Relaxed structures from a DFT study of the hcp Ru(0001) / 4 atomic planes of CsCl-type RuAl(110) / hcp Ru(0001) junction

They can include metastable forms and reference structures, such as a clean host or a free molecule. Learned potentials proposed many of the starting structures, and made any amorphous part.

The stack (Al32Ru182), relaxed in r2SCAN under constraints:
214
Lattice="7.2054 0 0 2.5154 13.4443 0 0 0 41" pbc="T T F"
Ru 4.115 0.596 6.5
Ru 6.685 1.493 6.5
Ru 2.049 2.389 6.5
Ru 4.618 3.285 6.5
Ru 7.188 4.182 6.5
Ru 2.552 5.078 6.5
Ru 5.121 5.974 6.5
Ru 7.691 6.87 6.5
Ru 3.055 7.767 6.5
Ru 5.624 8.663 6.5
Ru 8.194 9.559 6.5
Ru 3.558 10.456 6.5
Ru 6.128 11.352 6.5
Ru 8.697 12.248 6.5
Ru 4.061 13.144 6.5
Ru 0 0.001 8.62
Ru 2.569 0.897 8.62
Ru 5.139 1.794 8.62
Ru 0.503 2.69 8.62
Ru 3.072 3.586 8.62
Ru 5.642 4.483 8.62
Ru 1.006 5.379 8.62
Ru 3.575 6.275 8.62
Ru 6.145 7.171 8.62
Ru 1.509 8.068 8.62
Ru 4.078 8.964 8.62
Ru 6.648 9.86 8.62
Ru 2.012 10.757 8.62
Ru 4.581 11.653 8.62
Ru 7.151 12.549 8.62
Ru 4.125 0.599 10.741
Ru 2.055 2.384 10.743
Ru 7.185 4.173 10.738
Ru 5.11 5.965 10.73
Ru 7.671 6.86 10.742
Ru 3.042 7.758 10.724
Ru 5.61 8.653 10.733
Ru 8.183 9.552 10.725
Ru 3.562 10.452 10.728
Ru 6.13 11.351 10.742
Ru 8.709 12.251 10.732
Ru 6.694 1.499 10.757
Ru 4.618 3.291 10.757
Ru 2.54 5.076 10.752
Ru 4.074 13.146 10.756
Ru 0.04 0.005 12.849
Ru 8.672 8.032 12.839
Ru 4.054 8.959 12.846
Ru 6.617 9.827 12.847
Ru 2.015 10.754 12.827
Ru 2.605 0.896 12.895
Ru 5.162 1.799 12.857
Ru 0.527 2.685 12.903
Ru 3.066 3.592 12.864
Ru 5.638 4.475 12.895
Ru 8.179 5.382 12.865
Ru 3.544 6.258 12.873
Ru 6.105 7.171 12.861
Ru 4.6 11.641 12.861
Ru 7.178 12.556 12.858
Ru 2.969 7.787 14.916
Ru 8.167 9.583 14.873
Ru 3.505 10.473 14.915
Ru 8.737 12.236 14.893
Ru 4.191 0.566 14.98
Ru 6.818 1.483 14.986
Ru 2.088 2.367 15.024
Ru 4.669 3.303 14.962
Ru 7.163 4.16 15.019
Ru 2.515 5.128 14.969
Ru 5.048 5.968 14.979
Ru 7.603 6.93 14.987
Ru 5.525 8.704 14.976
Ru 6.243 11.373 14.96
Ru 4.227 13.141 15.014
Ru 3.474 4.099 17.139
Ru 1.149 5.763 17.148
Ru 3.625 9.122 17.135
Ru 8.305 10.859 17.139
Ru 0.931 0.784 17.189
Al 3.373 1.606 17.242
Ru 5.799 2.44 17.154
Al 1.036 3.272 17.244
Al 5.913 4.935 17.228
Al 3.577 6.61 17.204
Ru 6.017 7.434 17.151
Al 8.406 8.312 17.207
Ru 5.823 12.56 17.197
Al 8.25 13.375 17.235
Al 5.955 10.004 17.253
Al 3.474 11.69 17.262
Ru 4.606 0.756 19.338
Ru 2.227 2.433 19.334
Ru 7.064 4.109 19.325
Ru 4.701 5.783 19.309
Ru 2.331 7.46 19.292
Ru 7.143 9.142 19.304
Al 2.341 9.989 19.329
Ru 4.729 10.841 19.33
Ru 9.519 12.528 19.339
Al 7.003 1.603 19.407
Al 4.641 3.272 19.388
Al 2.286 4.943 19.379
Al 7.128 6.62 19.374
Al 4.746 8.306 19.356
Al 7.127 11.672 19.36
Al 4.702 13.366 19.404
Al 1.027 3.282 21.447
Al 5.873 4.958 21.442
Al 3.517 6.628 21.43
Al 8.356 8.297 21.413
Al 5.956 9.984 21.426
Ru 1.003 0.76 21.527
Al 3.403 1.599 21.46
Ru 5.821 2.442 21.527
Ru 3.456 4.118 21.51
Ru 1.093 5.792 21.495
Ru 5.927 7.469 21.487
Ru 3.544 9.145 21.483
Ru 8.346 10.817 21.483
Al 3.527 11.677 21.477
Ru 5.926 12.512 21.498
Al 8.318 13.357 21.489
Al 6.946 1.6 23.62
Al 4.586 3.293 23.614
Al 2.254 4.964 23.59
Al 7.13 6.627 23.577
Al 4.789 8.294 23.583
Ru 7.229 9.114 23.628
Al 2.415 9.975 23.582
Ru 4.833 10.786 23.633
Al 7.168 11.657 23.553
Al 4.688 13.343 23.584
Ru 4.514 0.785 23.68
Ru 2.144 2.468 23.67
Ru 7.019 4.137 23.678
Ru 4.694 5.799 23.682
Ru 2.368 7.458 23.661
Ru 9.516 12.507 23.699
Ru 2.708 1.22 25.839
Ru 0.621 2.996 25.839
Ru 3.174 3.966 25.831
Ru 8.257 5.77 25.799
Ru 6.131 7.561 25.804
Ru 8.605 8.45 25.828
Ru 6.521 10.226 25.812
Ru 0.092 0.35 25.946
Ru 5.264 2.146 25.891
Ru 5.695 4.81 25.858
Ru 3.541 6.632 25.857
Ru 4.041 9.366 25.863
Ru 9.235 11.123 25.94
Ru 4.541 11.995 25.894
Ru 7.265 12.893 25.884
Ru 4.682 3.667 27.943
Ru 2.586 5.453 27.924
Ru 7.7 7.244 27.92
Ru 5.627 9.03 27.934
Ru 1.621 0.106 27.982
Ru 4.184 0.968 27.971
Ru 6.764 1.892 27.978
Ru 2.127 2.757 27.96
Ru 7.253 4.545 27.957
Ru 5.158 6.337 27.96
Ru 3.064 8.13 27.968
Ru 8.191 9.926 27.974
Ru 3.573 10.818 27.976
Ru 6.16 11.738 27.959
Ru 8.74 12.622 27.993
Ru 7.256 0.378 30.1
Ru 2.625 1.276 30.088
Ru 5.19 2.171 30.098
Ru 7.765 3.067 30.079
Ru 3.12 3.964 30.091
Ru 5.69 4.85 30.069
Ru 8.25 5.755 30.084
Ru 3.611 6.637 30.066
Ru 6.175 7.543 30.08
Ru 8.742 8.43 30.066
Ru 4.106 9.329 30.083
Ru 6.673 10.228 30.07
Ru 9.244 11.124 30.093
Ru 4.622 12.024 30.087
Ru 7.19 12.922 30.094
Ru 1.584 0.068 32.204
Ru 4.154 0.964 32.204
Ru 6.723 1.861 32.204
Ru 2.087 2.757 32.204
Ru 4.657 3.653 32.204
Ru 7.226 4.55 32.204
Ru 2.59 5.446 32.204
Ru 5.16 6.342 32.204
Ru 7.729 7.239 32.204
Ru 3.093 8.135 32.204
Ru 5.663 9.031 32.204
Ru 8.232 9.927 32.204
Ru 3.597 10.824 32.204
Ru 6.166 11.72 32.204
Ru 8.736 12.616 32.204
Ru 7.244 0.369 34.324
Ru 2.608 1.265 34.324
Ru 5.177 2.162 34.324
Ru 7.747 3.058 34.324
Ru 3.111 3.954 34.324
Ru 5.68 4.851 34.324
Ru 8.25 5.747 34.324
Ru 3.614 6.643 34.324
Ru 6.183 7.539 34.324
Ru 8.753 8.436 34.324
Ru 4.117 9.332 34.324
Ru 6.686 10.228 34.324
Ru 9.256 11.125 34.324
Ru 4.62 12.021 34.324
Ru 7.189 12.917 34.324

One of the parted halves (Al32Ru107), relaxed in r2SCAN with the first 30 atoms held:
139
Lattice="7.2054 0 0 2.5154 13.4443 0 0 0 41" pbc="T T F"
Ru 4.115 0.596 6.5
Ru 6.685 1.493 6.5
Ru 2.049 2.389 6.5
Ru 4.618 3.285 6.5
Ru 7.188 4.182 6.5
Ru 2.552 5.078 6.5
Ru 5.121 5.974 6.5
Ru 7.691 6.87 6.5
Ru 3.055 7.767 6.5
Ru 5.624 8.663 6.5
Ru 8.194 9.559 6.5
Ru 3.558 10.456 6.5
Ru 6.128 11.352 6.5
Ru 8.697 12.248 6.5
Ru 4.061 13.144 6.5
Ru 0 0.001 8.62
Ru 2.569 0.897 8.62
Ru 5.139 1.794 8.62
Ru 0.503 2.69 8.62
Ru 3.072 3.586 8.62
Ru 5.642 4.483 8.62
Ru 1.006 5.379 8.62
Ru 3.575 6.275 8.62
Ru 6.145 7.171 8.62
Ru 1.509 8.068 8.62
Ru 4.078 8.964 8.62
Ru 6.648 9.86 8.62
Ru 2.012 10.757 8.62
Ru 4.581 11.653 8.62
Ru 7.151 12.549 8.62
Ru 4.126 0.6 10.738
Ru 2.057 2.387 10.743
Ru 7.189 4.174 10.742
Ru 5.112 5.965 10.735
Ru 7.673 6.864 10.748
Ru 3.041 7.757 10.729
Ru 5.605 8.652 10.738
Ru 8.18 9.55 10.724
Ru 3.552 10.449 10.731
Ru 6.121 11.346 10.733
Ru 8.706 12.247 10.728
Ru 6.695 1.496 10.758
Ru 4.623 3.291 10.757
Ru 2.544 5.08 10.756
Ru 4.071 13.143 10.751
Ru 6.604 9.82 12.841
Ru 9.206 10.75 12.833
Ru 7.168 12.553 12.838
Ru 0.036 -0.001 12.851
Ru 2.601 0.901 12.879
Ru 5.17 1.798 12.853
Ru 0.532 2.685 12.9
Ru 3.079 3.591 12.861
Ru 5.651 4.476 12.9
Ru 8.188 5.384 12.866
Ru 3.554 6.262 12.887
Ru 6.104 7.172 12.863
Ru 8.673 8.039 12.857
Ru 4.043 8.961 12.855
Ru 4.574 11.629 12.862
Ru 4.184 0.566 14.935
Ru 2.967 7.773 14.946
Ru 8.125 9.577 14.885
Ru 6.175 11.382 14.905
Ru 8.697 12.256 14.881
Ru 6.84 1.48 15.002
Ru 2.11 2.369 15.003
Ru 4.709 3.29 14.971
Ru 7.194 4.159 15.02
Ru 2.555 5.11 14.962
Ru 5.067 5.959 14.998
Ru 7.616 6.931 14.982
Ru 5.52 8.712 14.99
Ru 3.468 10.484 14.954
Ru 4.219 13.154 15
Ru 3.6 4.167 17.144
Ru 1.275 5.828 17.145
Ru 8.532 10.879 17.128
Ru 1.066 0.844 17.199
Al 3.505 1.668 17.229
Ru 5.926 2.509 17.17
Al 1.164 3.337 17.243
Al 6.041 5.001 17.238
Al 3.708 6.668 17.219
Ru 6.147 7.497 17.16
Al 8.559 8.352 17.207
Ru 3.785 9.173 17.155
Al 6.14 10.057 17.23
Ru 5.992 12.61 17.185
Al 8.402 13.426 17.233
Al 3.662 11.742 17.263
Ru 4.761 0.816 19.329
Ru 2.376 2.491 19.336
Ru 7.21 4.167 19.337
Ru 4.842 5.841 19.327
Ru 2.47 7.517 19.314
Ru 7.286 9.197 19.309
Al 2.486 10.046 19.344
Ru 4.884 10.884 19.33
Al 7.284 11.727 19.337
Ru 2.475 12.583 19.332
Al 7.159 1.659 19.402
Al 4.787 3.331 19.39
Al 2.427 5.002 19.381
Al 7.268 6.677 19.381
Al 4.887 8.357 19.374
Al 4.868 13.415 19.386
Al 8.471 8.366 21.448
Ru 1.172 0.805 21.494
Al 3.578 1.646 21.467
Ru 5.989 2.487 21.498
Al 1.197 3.328 21.469
Ru 3.61 4.166 21.492
Al 6.026 5.008 21.465
Ru 1.235 5.847 21.486
Al 3.649 6.686 21.457
Ru 6.059 7.526 21.48
Ru 3.668 9.207 21.469
Al 6.08 10.044 21.452
Ru 8.479 10.887 21.461
Al 3.676 11.728 21.46
Ru 6.084 12.565 21.476
Al 8.482 13.411 21.464
Ru 4.775 0.803 23.609
Al 7.184 1.644 23.613
Ru 2.388 2.484 23.611
Al 4.799 3.328 23.613
Ru 7.214 4.168 23.61
Al 2.423 5.009 23.607
Ru 4.836 5.853 23.604
Al 7.25 6.69 23.602
Ru 2.456 7.533 23.596
Al 4.865 8.373 23.594
Ru 7.276 9.21 23.595
Al 2.473 10.052 23.586
Ru 4.88 10.888 23.598
Al 7.285 11.727 23.589
Ru 2.481 12.567 23.605
Al 4.888 13.405 23.602

One of the parted halves (Ru75), relaxed in r2SCAN with the first 30 atoms held:
75
Lattice="7.2054 0 0 2.5154 13.4443 0 0 0 41" pbc="T T F"
Ru 1.584 0.068 32.204
Ru 4.154 0.964 32.204
Ru 6.723 1.861 32.204
Ru 2.087 2.757 32.204
Ru 4.657 3.653 32.204
Ru 7.226 4.55 32.204
Ru 2.59 5.446 32.204
Ru 5.16 6.342 32.204
Ru 7.729 7.239 32.204
Ru 3.093 8.135 32.204
Ru 5.663 9.031 32.204
Ru 8.232 9.927 32.204
Ru 3.597 10.824 32.204
Ru 6.166 11.72 32.204
Ru 8.736 12.616 32.204
Ru 7.244 0.369 34.324
Ru 2.608 1.265 34.324
Ru 5.177 2.162 34.324
Ru 7.747 3.058 34.324
Ru 3.111 3.954 34.324
Ru 5.68 4.851 34.324
Ru 8.25 5.747 34.324
Ru 3.614 6.643 34.324
Ru 6.183 7.539 34.324
Ru 8.753 8.436 34.324
Ru 4.117 9.332 34.324
Ru 6.686 10.228 34.324
Ru 9.256 11.125 34.324
Ru 4.62 12.021 34.324
Ru 7.189 12.917 34.324
Ru 7.243 0.371 25.911
Ru 2.607 1.268 25.911
Ru 5.175 2.164 25.911
Ru 7.744 3.059 25.91
Ru 3.109 3.956 25.91
Ru 5.68 4.853 25.91
Ru 8.249 5.749 25.911
Ru 3.613 6.645 25.91
Ru 6.181 7.54 25.91
Ru 8.75 8.437 25.911
Ru 4.115 9.334 25.911
Ru 6.686 10.231 25.91
Ru 9.254 11.127 25.911
Ru 4.618 12.022 25.911
Ru 7.187 12.919 25.91
Ru 1.584 0.068 27.945
Ru 4.153 0.965 27.946
Ru 6.723 1.861 27.945
Ru 2.087 2.757 27.945
Ru 4.656 3.654 27.944
Ru 7.226 4.55 27.945
Ru 2.59 5.446 27.945
Ru 5.16 6.342 27.945
Ru 7.729 7.239 27.945
Ru 3.093 8.135 27.944
Ru 5.663 9.031 27.945
Ru 8.232 9.927 27.945
Ru 3.596 10.824 27.945
Ru 6.166 11.72 27.945
Ru 8.735 12.617 27.945
Ru 7.242 0.369 30.083
Ru 2.606 1.266 30.083
Ru 5.175 2.162 30.083
Ru 7.745 3.059 30.083
Ru 3.109 3.955 30.083
Ru 5.679 4.851 30.083
Ru 8.248 5.747 30.083
Ru 3.612 6.644 30.083
Ru 6.182 7.54 30.083
Ru 8.751 8.436 30.083
Ru 4.115 9.332 30.083
Ru 6.685 10.229 30.083
Ru 9.254 11.125 30.083
Ru 4.618 12.021 30.083
Ru 7.188 12.918 30.083
